Relaxed point defects in Mg4SSe3 (P-6m2)

Each is one defect in a periodic cell, named by the atoms that it adds and removes. Nearby atoms may have rearranged, and its site needn't be the most stable one. Unless it was free, the lattice is the bulk crystal's, which may come from another functional.

Mg in place of one S atom (Mg29S6Se21, charge -4), relaxed in r2SCAN+rVV10:
56
Lattice="-7.5676 -6.5537 0 -9.4595 3.2769 0 0 0 -12.6745" pbc="T T T"
S -13.051 -1.18 -12.671
S -5.582 -0.966 -12.671
Mg -13.295 -3.299 -11.192
Mg -5.644 -3.291 -11.224
Mg -9.442 -3.227 -11.228
Mg -11.351 0.002 -11.198
Mg -7.518 -0.033 -11.189
Mg -3.777 0.065 -11.191
Mg -9.472 3.262 -11.227
Se -11.326 -2.201 -9.57
Se -3.807 -2.206 -9.556
Se -9.479 1.112 -9.567
Se -5.683 1.09 -9.524
Se -9.539 -5.514 -9.426
Se -15.07 -2.236 -9.43
Se -7.563 -2.089 -9.412
Mg -9.452 -3.278 -7.978
Mg -5.681 -3.29 -7.97
Mg -11.356 -0.007 -7.979
Mg -0.011 0.001 -7.97
Mg -13.227 -3.28 -7.943
Mg -7.582 0.022 -7.936
Mg -3.798 -0.021 -7.938
Se -7.569 -4.369 -6.342
Se -11.368 -4.337 -6.341
Se -13.219 -1.066 -6.334
Se -9.506 -1.092 -6.346
Se -5.64 -1.097 -6.341
Se -1.874 -1.128 -6.334
Se -7.589 2.153 -6.343
Mg -7.576 -6.547 -4.702
Mg -13.229 -3.277 -4.748
Mg -9.456 -3.273 -4.708
Mg -5.678 -3.289 -4.698
Mg -11.353 0 -4.7
Mg -7.578 0.015 -4.749
Mg -3.795 -0.014 -4.739
Se -15.062 -2.244 -3.259
Se -7.567 -2.096 -3.269
Se -9.534 -5.496 -3.245
Se -5.68 1.091 -3.166
Se -11.338 -2.187 -3.12
Se -3.803 -2.2 -3.113
Se -9.471 1.114 -3.116
Mg -13.298 -3.299 -1.496
Mg -11.348 0.004 -1.478
Mg -7.51 -0.046 -1.495
Mg -3.782 0.064 -1.492
Mg -5.614 -3.289 -1.437
Mg -9.481 -3.231 -1.446
Mg -9.476 3.234 -1.437
S -11.491 -4.352 -0.015
Mg -7.558 -4.362 -0.018
S -2.072 -1.199 -0.005
S -9.457 -0.886 -0.007
S -7.494 2.047 -0.009

Mg in place of one S atom (Mg29S6Se21, charge +3, atomic moments summing to 0.3 μB), relaxed in r2SCAN+rVV10:
56
Lattice="-7.5676 -6.5537 0 -9.4595 3.2769 0 0 0 -12.6745" pbc="T T T"
Mg -7.57 -2.498 -12.669
Mg -13.284 -3.311 -11.123
Mg -11.327 0.012 -11.095
Mg -3.753 -0.031 -11.107
Mg -7.556 0.146 -11.065
Mg -9.84 -3.336 -11.012
Mg -5.294 -3.327 -11.004
Mg -9.487 3.078 -11.046
Se -7.567 -2.281 -9.846
Se -9.443 -5.477 -9.587
Se -15.18 -2.216 -9.604
Se -11.431 -2.17 -9.484
Se -3.713 -2.159 -9.464
Se -9.45 1.023 -9.482
Se -5.655 1.068 -9.541
Mg -13.277 -3.299 -7.917
Mg -9.465 -3.3 -7.926
Mg -5.665 -3.311 -7.924
Mg -11.343 -0.017 -7.874
Mg -7.524 -0.011 -7.913
Mg -3.763 0.026 -7.904
Mg -9.461 3.266 -7.905
Se -11.349 -4.378 -6.341
Se -7.558 -4.349 -6.341
Se -13.258 -1.113 -6.34
Se -9.406 -1.133 -6.342
Se -5.687 -1.128 -6.339
Se -1.874 -1.089 -6.34
Se -7.565 2.188 -6.34
Mg -13.276 -3.3 -4.763
Mg -9.464 -3.301 -4.756
Mg -5.665 -3.312 -4.754
Mg -11.345 -0.019 -4.805
Mg -7.525 -0.014 -4.765
Mg -3.764 0.025 -4.776
Mg -9.46 3.265 -4.775
Se -11.427 -2.173 -3.197
Se -3.713 -2.161 -3.214
Se -9.45 1.02 -3.197
Se -9.443 -5.48 -3.097
Se -15.181 -2.218 -3.075
Se -5.657 1.066 -3.138
Se -7.567 -2.282 -2.836
Mg -9.832 -3.339 -1.67
Mg -5.299 -3.326 -1.674
Mg -13.283 -3.312 -1.557
Mg -11.329 0.008 -1.585
Mg -3.752 -0.033 -1.574
Mg -7.556 0.144 -1.613
Mg -9.488 3.075 -1.635
S -11.404 -4.419 -0.003
S -13.192 -1.109 -0.003
S -9.519 -1.097 -0.002
S -5.589 -1.133 -0.004
S -1.853 -1.081 -0.003
S -7.604 2.201 -0.002

Mg in place of one S atom (Mg29S6Se21, charge -1, atomic moments summing to 0.9 μB), relaxed in r2SCAN+rVV10:
56
Lattice="-7.5676 -6.5537 0 -9.4595 3.2769 0 0 0 -12.6745" pbc="T T T"
Mg -13.287 -3.29 -11.163
Mg -9.576 -3.191 -11.155
Mg -11.354 0.001 -11.169
Mg -7.533 -0.033 -11.162
Mg -3.774 0.049 -11.163
Mg -9.471 3.134 -11.151
Mg -5.542 -3.209 -11.148
Se -9.492 -5.474 -9.517
Se -15.117 -2.21 -9.516
Se -11.374 -2.183 -9.538
Se -7.564 -2.159 -9.514
Se -3.769 -2.175 -9.532
Se -9.46 1.07 -9.538
Se -5.68 1.087 -9.542
Mg -7.572 -6.547 -7.953
Mg -9.453 -3.279 -7.956
Mg -5.68 -3.284 -7.954
Mg -13.268 -3.284 -7.94
Mg -11.349 -0.002 -7.94
Mg -7.549 -0.021 -7.938
Mg -3.776 0.025 -7.938
Se -7.564 -4.363 -6.341
Se -11.354 -4.344 -6.341
Se -13.239 -1.081 -6.341
Se -9.464 -1.099 -6.341
Se -5.648 -1.096 -6.338
Se -1.879 -1.095 -6.338
Se -7.578 2.17 -6.342
Mg -7.571 -6.545 -4.725
Mg -13.27 -3.284 -4.741
Mg -9.453 -3.28 -4.725
Mg -5.68 -3.286 -4.724
Mg -11.349 -0.002 -4.741
Mg -7.548 -0.021 -4.743
Mg -3.775 0.027 -4.741
Se -9.49 -5.473 -3.161
Se -15.119 -2.212 -3.163
Se -7.565 -2.159 -3.166
Se -11.375 -2.18 -3.144
Se -3.768 -2.174 -3.149
Se -9.458 1.07 -3.144
Se -5.679 1.086 -3.138
Mg -13.288 -3.291 -1.519
Mg -9.584 -3.188 -1.525
Mg -5.532 -3.206 -1.528
Mg -11.354 0.002 -1.511
Mg -7.532 -0.035 -1.518
Mg -3.773 0.049 -1.517
Mg -9.473 3.125 -1.525
Mg -7.557 -4.362 -0.011
S -11.445 -4.346 -0.004
S -13.155 -1.118 -0.003
S -1.968 -1.149 -0.005
S -9.476 -0.995 -0.002
S -5.596 -1.026 -0.001
S -7.537 2.088 -0.006

Mg in place of one S atom (Mg29S6Se21, charge -3, atomic moments summing to 0.3 μB), relaxed in r2SCAN+rVV10:
56
Lattice="-7.5676 -6.5537 0 -9.4595 3.2769 0 0 0 -12.6745" pbc="T T T"
S -13.045 -1.173 -12.668
Mg -9.538 -3.184 -11.265
Mg -13.305 -3.302 -11.183
Mg -5.561 -3.275 -11.245
Mg -11.346 0.009 -11.188
Mg -7.513 -0.045 -11.186
Mg -3.771 0.07 -11.186
Mg -9.454 3.192 -11.232
Se -11.347 -2.194 -9.555
Se -9.463 1.097 -9.552
Se -9.509 -5.488 -9.482
Se -15.088 -2.226 -9.465
Se -3.791 -2.195 -9.549
Se -7.565 -2.142 -9.487
Se -5.679 1.086 -9.522
Mg -9.454 -3.281 -7.985
Mg -5.681 -3.286 -7.977
Mg -11.352 -0.004 -7.967
Mg -0.008 0.004 -7.971
Mg -13.249 -3.284 -7.938
Mg -7.566 -0.017 -7.948
Mg -3.776 0.005 -7.946
Se -7.565 -4.367 -6.343
Se -11.362 -4.342 -6.34
Se -13.229 -1.075 -6.334
Se -9.486 -1.095 -6.347
Se -5.643 -1.099 -6.346
Se -1.878 -1.115 -6.337
Se -7.587 2.161 -6.338
Mg -7.574 -6.546 -4.695
Mg -13.262 -3.272 -4.732
Mg -9.456 -3.279 -4.708
Mg -5.68 -3.288 -4.699
Mg -11.352 -0.003 -4.711
Mg -7.564 -0.007 -4.745
Mg -3.782 0.009 -4.736
Se -9.513 -5.483 -3.199
Se -15.105 -2.22 -3.19
Se -7.564 -2.125 -3.218
Se -5.681 1.092 -3.162
Se -11.35 -2.186 -3.128
Se -3.796 -2.189 -3.132
Se -9.465 1.097 -3.127
Mg -13.307 -3.296 -1.496
Mg -11.353 0.001 -1.491
Mg -7.511 -0.045 -1.5
Mg -3.778 0.076 -1.499
Mg -9.521 -3.196 -1.445
Mg -5.567 -3.228 -1.42
Mg -9.504 3.15 -1.408
Mg -7.56 -4.366 -0.009
S -11.507 -4.337 -0.007
S -2.074 -1.206 -0.014
S -9.468 -0.886 -0.004
S -5.566 -0.947 -0.004
S -7.5 2.029 -0.004

Mg in place of one Se atom (Mg29S7Se20, charge +2), loosely relaxed in r2SCAN+rVV10:
56
Lattice="-7.5676 -6.5537 0 -9.4595 3.2769 0 0 0 -12.6745" pbc="T T T"
Mg -13.266 -3.295 -11.187
Mg -9.443 -3.284 -11.183
Mg -5.68 -3.293 -11.189
Mg -11.322 0.002 -11.197
Mg -7.551 -0.027 -11.161
Mg -3.791 0.021 -11.187
Mg -9.455 3.257 -11.181
Se -9.461 -5.479 -9.562
Se -11.42 -2.175 -9.608
Se -3.723 -2.171 -9.628
Se -9.446 1.074 -9.558
Se -15.152 -2.205 -9.547
Se -5.671 1.068 -9.548
Se -7.572 -2.261 -9.416
Mg -9.759 -3.339 -8.111
Mg -5.38 -3.325 -8.117
Mg -7.575 -6.534 -7.984
Mg -13.282 -3.313 -7.97
Mg -11.315 0.021 -7.997
Mg -7.567 0.041 -7.992
Mg -3.767 -0.045 -7.996
Se -11.384 -4.441 -6.345
Mg -7.572 -3.031 -6.31
Se -9.462 -1.168 -6.338
Se -5.666 -1.189 -6.34
Se -13.2 -1.09 -6.344
Se -1.868 -1.063 -6.345
Se -7.594 2.212 -6.344
Mg -7.574 -6.531 -4.703
Mg -13.284 -3.312 -4.716
Mg -11.312 0.028 -4.687
Mg -7.566 0.047 -4.694
Mg -3.766 -0.04 -4.69
Mg -9.786 -3.338 -4.571
Mg -5.357 -3.325 -4.561
Se -7.569 -2.261 -3.282
Se -9.46 -5.477 -3.125
Se -15.149 -2.204 -3.136
Se -11.427 -2.168 -3.074
Se -9.444 1.078 -3.125
Se -5.671 1.069 -3.134
Se -3.719 -2.165 -3.049
Mg -13.268 -3.293 -1.495
Mg -9.442 -3.283 -1.503
Mg -5.681 -3.292 -1.493
Mg -11.317 0.007 -1.483
Mg -7.551 -0.021 -1.522
Mg -3.79 0.028 -1.494
Mg -9.456 3.259 -1.501
S -11.346 -4.381 -0.004
S -7.563 -4.362 -0.005
S -13.255 -1.097 -0.003
S -9.422 -1.113 -0.011
S -5.695 -1.108 -0.005
S -1.867 -1.084 -0.002
S -7.562 2.175 -0.005

Mg in place of one Se atom (Mg29S7Se20, charge +4), loosely relaxed in r2SCAN+rVV10:
56
Lattice="-7.5676 -6.5537 0 -9.4595 3.2769 0 0 0 -12.6745" pbc="T T T"
S -7.579 -4.393 -12.649
S -7.611 2.2 -12.638
S -13.462 -1.213 -12.119
Mg -13.087 -3.646 -11.354
Mg -5.924 -2.943 -11.343
Mg -0.193 -0.098 -11.302
Mg -9.463 -3.346 -11.233
Mg -11.236 0.044 -11.232
Mg -7.63 0.024 -11.201
Mg -3.76 0.002 -11.24
Se -11.287 -2.297 -9.554
Se -7.632 -2.217 -9.553
Se -3.869 -2.069 -9.552
Mg -13.445 -1.211 -9.578
Se -9.447 1.15 -9.551
Se -9.406 -5.503 -9.546
Se -5.703 1.083 -9.546
Mg -9.464 -3.338 -7.863
Mg -7.628 0.017 -7.901
Mg -3.763 0.003 -7.851
Mg -11.233 0.051 -7.876
Mg -13.078 -3.643 -7.752
Mg -5.916 -2.939 -7.766
Mg -0.196 -0.098 -7.796
Se -13.413 -1.186 -6.868
Se -7.569 -4.399 -6.358
Se -7.613 2.206 -6.383
Se -1.963 -1.159 -6.26
Se -9.495 -1.119 -6.322
Se -11.291 -4.419 -6.226
Se -5.707 -1.001 -6.248
Mg -13.288 -3.343 -4.696
Mg -9.448 -3.289 -4.68
Mg -5.739 -3.265 -4.703
Mg -11.287 -0.009 -4.668
Mg -7.618 0.017 -4.713
Mg -0.024 0.008 -4.694
Mg -3.789 -0.033 -4.641
Se -9.461 -5.486 -3.119
Se -3.807 -2.279 -3.114
Se -15.131 -2.178 -3.143
Se -11.426 -2.176 -3.117
Se -7.617 -2.187 -3.13
Se -9.439 1.111 -3.138
Se -5.712 1.059 -3.13
Mg -7.574 -6.54 -1.581
Mg -13.309 -3.363 -1.6
Mg -9.469 -3.288 -1.572
Mg -5.772 -3.28 -1.587
Mg -11.238 0.027 -1.605
Mg -7.606 0.005 -1.552
Mg -3.799 -0.032 -1.589
S -11.297 -4.435 -0.086
S -1.949 -1.158 -0.058
S -5.72 -1.01 -0.077
S -9.495 -1.112 -0.016

Mg in place of one Se atom (Mg29S7Se20, charge -2), loosely relaxed in r2SCAN+rVV10:
56
Lattice="-7.5676 -6.5537 0 -9.4595 3.2769 0 0 0 -12.6745" pbc="T T T"
Mg -13.212 -3.252 -11.159
Mg -9.477 -3.264 -11.176
Mg -5.649 -3.265 -11.181
Mg -3.78 0.009 -11.159
Mg -7.571 0.106 -11.177
Mg -7.587 -6.523 -11.143
Mg -11.349 0.029 -11.143
Se -7.568 -2.057 -9.766
Se -15.087 -2.215 -9.674
Se -9.491 -5.465 -9.647
Se -5.648 1.106 -9.554
Se -11.343 -2.166 -9.525
Se -3.82 -2.184 -9.543
Se -9.475 1.115 -9.534
Mg -5.875 -3.294 -8.046
Mg -9.308 -3.14 -8.037
Mg -13.21 -3.298 -7.935
Mg -7.536 -0.053 -7.942
Mg -11.465 -0.004 -7.908
Mg -3.74 0.024 -7.928
Mg -9.351 3.212 -7.903
Mg -7.686 -4.48 -6.334
Se -11.165 -4.36 -6.336
Se -13.436 -1.16 -6.343
Se -1.945 -1.18 -6.344
Se -5.656 -1.14 -6.345
Se -9.529 -1.01 -6.337
Se -7.402 2.023 -6.349
Mg -11.466 -0.006 -4.773
Mg -3.74 0.022 -4.757
Mg -9.352 3.201 -4.785
Mg -13.212 -3.299 -4.749
Mg -7.536 -0.052 -4.744
Mg -5.88 -3.289 -4.631
Mg -9.309 -3.132 -4.643
Se -11.34 -2.171 -3.155
Se -3.821 -2.184 -3.138
Se -9.477 1.112 -3.148
Se -5.655 1.105 -3.132
Se -9.491 -5.472 -3.04
Se -15.087 -2.219 -3.015
Se -7.568 -2.056 -2.915
Mg -7.586 -6.524 -1.541
Mg -13.215 -3.255 -1.527
Mg -9.473 -3.271 -1.509
Mg -5.651 -3.271 -1.501
Mg -11.351 0.024 -1.536
Mg -3.779 0.007 -1.527
Mg -7.574 0.104 -1.502
S -11.375 -4.304 -0.006
S -7.561 -4.338 -0.004
S -1.874 -1.095 -0.002
S -13.21 -1.048 -0.004
S -9.513 -1.049 -0.002
S -5.613 -1.043 -0.004
S -7.574 2.193 -0.005

Mg in place of one Se atom (Mg29S7Se20, charge -4), relaxed in r2SCAN+rVV10:
56
Lattice="-7.5676 -6.5537 0 -9.4595 3.2769 0 0 0 -12.6745" pbc="T T T"
S -13.209 -1.054 -12.67
Mg -13.21 -3.262 -11.163
Mg -7.597 0.045 -11.162
Mg -3.812 -0.027 -11.16
Mg -9.474 -3.259 -11.145
Mg -5.67 -3.276 -11.138
Mg -11.355 0.007 -11.126
Mg -0.019 -0.001 -11.14
Se -9.539 -5.486 -9.696
Se -15.076 -2.231 -9.699
Se -7.568 -2.094 -9.716
Se -5.683 1.096 -9.575
Se -11.334 -2.175 -9.526
Se -3.813 -2.196 -9.526
Se -9.476 1.128 -9.529
Mg -7.582 -6.486 -7.876
Mg -13.31 -3.27 -7.919
Mg -9.386 -3.255 -7.878
Mg -5.706 -3.31 -7.866
Mg -7.507 -0.051 -7.916
Mg -11.356 0.016 -7.9
Mg -3.759 0.082 -7.917
Se -11.432 -4.302 -6.369
Se -9.447 -0.943 -6.356
Mg -7.56 -4.355 -6.339
Se -13.123 -1.135 -6.319
Se -1.992 -1.144 -6.35
Se -5.569 -0.997 -6.324
Se -7.539 2.089 -6.341
Mg -7.56 -6.487 -4.808
Mg -13.299 -3.281 -4.772
Mg -5.706 -3.321 -4.799
Mg -9.375 -3.25 -4.798
Mg -11.344 0.016 -4.778
Mg -7.517 -0.043 -4.768
Mg -3.74 0.09 -4.772
Se -11.316 -2.188 -3.159
Se -9.47 1.121 -3.157
Se -3.8 -2.204 -3.144
Se -5.673 1.099 -3.114
Se -9.531 -5.497 -2.988
Se -15.064 -2.227 -2.985
Se -7.563 -2.085 -2.973
Mg -13.197 -3.274 -1.529
Mg -9.462 -3.263 -1.544
Mg -5.667 -3.274 -1.541
Mg -11.354 0.002 -1.549
Mg -7.592 0.048 -1.52
Mg -3.8 -0.035 -1.525
Mg -0.011 -0.001 -1.539
S -7.568 -4.366 -0.009
S -11.391 -4.325 -0.002
S -9.523 -1.08 -0.006
S -5.626 -1.083 -0.006
S -1.877 -1.138 -0.001
S -7.597 2.139 -0.008

Mg in place of one Se atom (Mg29S7Se20, charge +3, atomic moments summing to 0.3 μB), loosely relaxed in r2SCAN+rVV10:
56
Lattice="-7.5676 -6.5537 0 -9.4595 3.2769 0 0 0 -12.6745" pbc="T T T"
S -7.581 -4.392 -12.658
S -7.603 2.193 -12.646
S -13.371 -1.162 -12.357
Mg -13.125 -3.626 -11.342
Mg -5.931 -2.998 -11.333
Mg -0.128 -0.064 -11.264
Mg -9.475 -3.332 -11.216
Mg -11.271 0.038 -11.22
Mg -7.629 0.02 -11.187
Mg -3.754 -0.019 -11.222
Se -11.359 -2.249 -9.552
Mg -13.668 -1.335 -9.637
Se -9.42 -5.493 -9.547
Se -7.647 -2.202 -9.546
Se -3.839 -2.159 -9.547
Se -5.672 1.056 -9.543
Se -9.451 1.152 -9.549
Mg -9.474 -3.324 -7.874
Mg -11.273 0.041 -7.885
Mg -7.62 0.014 -7.91
Mg -3.759 -0.008 -7.865
Mg -13.123 -3.577 -7.768
Mg -5.886 -3.021 -7.776
Mg -0.128 -0.061 -7.836
Se -13.328 -1.135 -6.598
Se -7.573 -4.394 -6.351
Se -7.602 2.2 -6.374
Se -11.301 -4.408 -6.253
Se -9.479 -1.111 -6.333
Se -1.935 -1.129 -6.284
Se -5.7 -1.02 -6.275
Mg -13.276 -3.293 -4.709
Mg -9.45 -3.273 -4.687
Mg -5.696 -3.285 -4.714
Mg -11.353 -0.032 -4.719
Mg -7.61 0.005 -4.708
Mg -3.79 -0.023 -4.659
Mg -0.026 -0.009 -4.699
Se -9.46 -5.474 -3.121
Se -3.801 -2.254 -3.114
Se -15.143 -2.189 -3.133
Se -11.406 -2.178 -3.117
Se -7.596 -2.199 -3.126
Se -9.464 1.087 -3.137
Se -5.713 1.083 -3.128
Mg -13.29 -3.307 -1.583
Mg -9.463 -3.276 -1.561
Mg -5.718 -3.299 -1.571
Mg -11.297 0.003 -1.571
Mg -7.603 0 -1.554
Mg -3.8 -0.018 -1.579
Mg -0.018 -0.01 -1.573
S -11.303 -4.425 -0.059
S -5.712 -1.025 -0.051
S -9.487 -1.108 -0.005
S -1.929 -1.135 -0.042

Mg in place of one Se atom (Mg29S7Se20, charge -1, atomic moments summing to 0.3 μB), relaxed in r2SCAN+rVV10:
56
Lattice="-7.5676 -6.5537 0 -9.4595 3.2769 0 0 0 -12.6745" pbc="T T T"
Mg -7.584 -6.536 -11.17
Mg -13.216 -3.269 -11.166
Mg -9.466 -3.26 -11.19
Mg -5.658 -3.268 -11.19
Mg -11.352 0.018 -11.153
Mg -3.788 -0.002 -11.162
Mg -7.563 0.07 -11.179
Se -9.496 -5.471 -9.652
Se -15.092 -2.215 -9.671
Se -7.569 -2.083 -9.727
Se -11.352 -2.167 -9.538
Se -3.804 -2.184 -9.545
Se -9.469 1.099 -9.549
Se -5.66 1.102 -9.541
Mg -5.795 -3.28 -8.085
Mg -9.374 -3.188 -8.088
Mg -9.392 3.249 -8.026
Mg -13.222 -3.277 -7.939
Mg -11.406 0.023 -7.92
Mg -7.552 -0.022 -7.941
Mg -3.76 0.015 -7.941
Se -11.215 -4.371 -6.338
Mg -7.658 -4.424 -6.345
Se -13.375 -1.103 -6.341
Se -9.497 -1.06 -6.339
Se -5.684 -1.147 -6.341
Se -1.89 -1.081 -6.343
Se -7.486 2.133 -6.345
Mg -11.403 0.021 -4.761
Mg -16.956 -3.29 -4.655
Mg -13.222 -3.28 -4.742
Mg -7.553 -0.022 -4.744
Mg -3.761 0.014 -4.74
Mg -5.786 -3.296 -4.599
Mg -9.388 -3.194 -4.6
Se -11.349 -2.171 -3.142
Se -3.803 -2.189 -3.136
Se -9.469 1.099 -3.136
Se -5.664 1.099 -3.142
Se -9.498 -5.474 -3.027
Se -15.081 -2.219 -3.004
Se -7.566 -2.095 -2.97
Mg -7.582 -6.54 -1.511
Mg -13.212 -3.275 -1.513
Mg -9.462 -3.263 -1.495
Mg -5.658 -3.272 -1.493
Mg -11.35 0.017 -1.528
Mg -3.789 -0.004 -1.52
Mg -7.568 0.062 -1.509
S -7.561 -4.354 -0.006
S -11.369 -4.329 -0.002
S -13.216 -1.055 0
S -9.5 -1.059 -0.007
S -5.624 -1.054 -0.007
S -1.875 -1.106 -0.001
S -7.569 2.172 -0.003

Mg in place of one Se atom (Mg29S7Se20, charge -3, atomic moments summing to 0.3 μB), loosely relaxed in r2SCAN+rVV10:
56
Lattice="-7.5676 -6.5537 0 -9.4595 3.2769 0 0 0 -12.6745" pbc="T T T"
Mg -13.208 -3.255 -11.161
Mg -9.472 -3.257 -11.157
Mg -5.665 -3.269 -11.159
Mg -3.796 -0.009 -11.157
Mg -7.583 0.072 -11.169
Mg -7.582 -6.539 -11.137
Mg -11.349 0.017 -11.133
Se -9.517 -5.474 -9.675
Se -15.076 -2.217 -9.681
Se -7.568 -2.074 -9.728
Se -5.671 1.103 -9.567
Se -11.333 -2.176 -9.525
Se -3.815 -2.194 -9.535
Se -9.474 1.12 -9.529
Mg -5.78 -3.289 -7.953
Mg -17.004 -3.275 -7.889
Mg -13.259 -3.288 -7.922
Mg -9.337 -3.221 -7.939
Mg -11.404 -0.003 -7.903
Mg -7.529 -0.048 -7.926
Mg -3.754 0.06 -7.92
Mg -7.579 -4.413 -6.335
Se -11.342 -4.325 -6.343
Se -1.98 -1.167 -6.346
Se -13.248 -1.148 -6.336
Se -5.609 -1.057 -6.343
Se -9.484 -0.98 -6.342
Se -7.483 2.056 -6.348
Mg -13.26 -3.291 -4.763
Mg -11.403 -0.004 -4.778
Mg -7.53 -0.045 -4.759
Mg -3.75 0.058 -4.767
Mg -9.427 3.265 -4.798
Mg -5.785 -3.289 -4.72
Mg -9.332 -3.21 -4.739
Se -11.324 -2.184 -3.159
Se -9.473 1.113 -3.152
Se -3.814 -2.197 -3.144
Se -5.673 1.102 -3.121
Se -9.512 -5.482 -3.013
Se -15.073 -2.218 -3.003
Se -7.567 -2.069 -2.953
Mg -7.579 -6.541 -1.545
Mg -13.206 -3.262 -1.528
Mg -9.465 -3.264 -1.529
Mg -5.665 -3.272 -1.521
Mg -11.351 0.014 -1.545
Mg -3.791 -0.012 -1.53
Mg -7.582 0.073 -1.51
S -7.569 -4.358 -0.005
S -11.377 -4.316 -0.005
S -9.516 -1.062 -0.004
S -5.615 -1.06 -0.004
S -1.874 -1.111 -0.002
S -13.209 -1.047 -0.001
S -7.588 2.17 -0.005

Se in place of one Mg atom (Mg63S16Se49, charge +2), relaxed in r2SCAN+rVV10:
128
Lattice="0 0 12.6745 15.1352 0 0 7.5676 13.1075 0" pbc="T T T"
S 3.755 2.17 0.037
S 7.567 2.182 0.008
S 11.379 2.168 0.037
S 15.134 2.184 0.01
S 5.673 5.463 0.008
S 9.461 5.463 0.008
S 7.568 8.772 0.036
S 9.459 12.017 0.01
S 20.811 12.016 0.009
Mg 0 -0.001 1.444
Mg 5.678 3.279 1.519
Mg 9.455 3.278 1.519
Mg 13.263 3.345 1.49
Mg 17.005 3.345 1.49
Mg 7.567 6.55 1.518
Mg 11.357 6.557 1.514
Mg 15.134 6.569 1.515
Mg 18.912 6.557 1.513
Mg 9.53 9.815 1.49
Mg 13.257 9.822 1.516
Mg 17.013 9.822 1.515
Mg 20.741 9.815 1.49
Mg 11.4 13.056 1.49
Mg 15.134 13.099 1.513
Mg 18.869 13.054 1.49
Se 5.668 1.093 3.117
Se 9.467 1.093 3.117
Se 3.781 4.361 3.115
Se 7.567 4.369 3.127
Se 11.352 4.36 3.115
Se 15.134 4.371 3.126
Se 13.239 7.642 3.124
Se 17.03 7.642 3.124
Se 5.681 7.652 3.115
Se 9.453 7.652 3.114
Se 11.354 10.921 3.127
Se 15.134 10.927 3.125
Se 18.916 10.919 3.126
Se 1.877 1.084 3.174
Se 13.259 1.082 3.175
Se 7.568 10.94 3.178
Se -0.001 0 4.732
Mg 3.846 0.001 4.73
Mg 7.567 -0.001 4.731
Mg 1.923 3.331 4.729
Mg 5.687 3.284 4.734
Mg 9.447 3.284 4.734
Mg 13.21 3.331 4.729
Mg 7.567 6.541 4.734
Mg 3.783 6.554 4.732
Mg 11.352 6.554 4.732
Mg 15.134 6.565 4.728
Mg 5.643 9.776 4.731
Mg 9.492 9.776 4.73
Mg 13.254 9.824 4.727
Mg 17.015 9.823 4.727
Mg 18.855 13.105 4.73
Se 3.787 2.188 6.336
Se 7.567 2.178 6.338
Se 11.348 2.186 6.335
Se 15.134 2.165 6.284
Se 5.669 5.466 6.338
Se 9.465 5.466 6.338
Se 13.249 5.455 6.348
Se 17.02 5.455 6.347
Se 7.568 8.736 6.336
Se 11.349 8.748 6.347
Se 15.135 8.738 6.336
Se 18.921 8.747 6.347
Se 9.441 12.026 6.287
Se 13.234 12.014 6.345
Se 17.034 12.014 6.345
Se 20.827 12.025 6.288
Mg 5.688 3.284 7.949
Mg 9.446 3.284 7.948
Mg 7.567 6.54 7.949
Mg 13.248 9.827 7.95
Mg 17.021 9.827 7.95
Mg -0.001 0 8.023
Mg 7.567 0.007 7.957
Mg 3.834 0.054 7.973
Mg 11.299 0.052 7.974
Mg 1.963 3.294 7.974
Mg 13.169 3.293 7.974
Mg 11.345 6.55 7.957
Mg 3.79 6.55 7.957
Mg 15.134 6.559 7.951
Mg 5.696 9.759 7.974
Mg 9.439 9.759 7.974
Se 1.895 1.094 9.545
Se 13.238 1.093 9.544
Se 15.134 4.339 9.51
Se 13.241 7.644 9.55
Se 17.027 7.644 9.549
Se 7.567 10.917 9.543
Se 11.327 10.936 9.51
Se 15.134 10.923 9.549
Se 18.943 10.934 9.511
Se 5.681 1.104 9.572
Se 9.453 1.104 9.572
Se 3.797 4.366 9.572
Se 7.567 4.368 9.555
Se 11.336 4.366 9.572
Se 5.683 7.635 9.572
Se 9.45 7.635 9.572
Mg -0.001 0 11.147
Mg 15.134 6.557 11.144
Mg 13.247 9.828 11.144
Mg 17.023 9.828 11.144
Mg 3.785 0 11.153
Mg 5.684 3.282 11.168
Mg 9.449 3.282 11.168
Mg 13.241 3.277 11.153
Mg 17.026 3.278 11.153
Mg 7.567 6.542 11.168
Mg 11.352 6.554 11.156
Mg 18.917 6.555 11.156
Mg 5.675 9.83 11.153
Mg 9.46 9.83 11.153
Mg 15.134 13.105 11.156
Mg 18.916 13.106 11.153
S 13.251 5.468 12.66
S 17.019 5.468 12.659
S 11.361 8.743 12.66
S 15.135 8.739 12.668
S 18.909 8.742 12.66
S 13.245 12.006 12.66
S 17.025 12.005 12.66
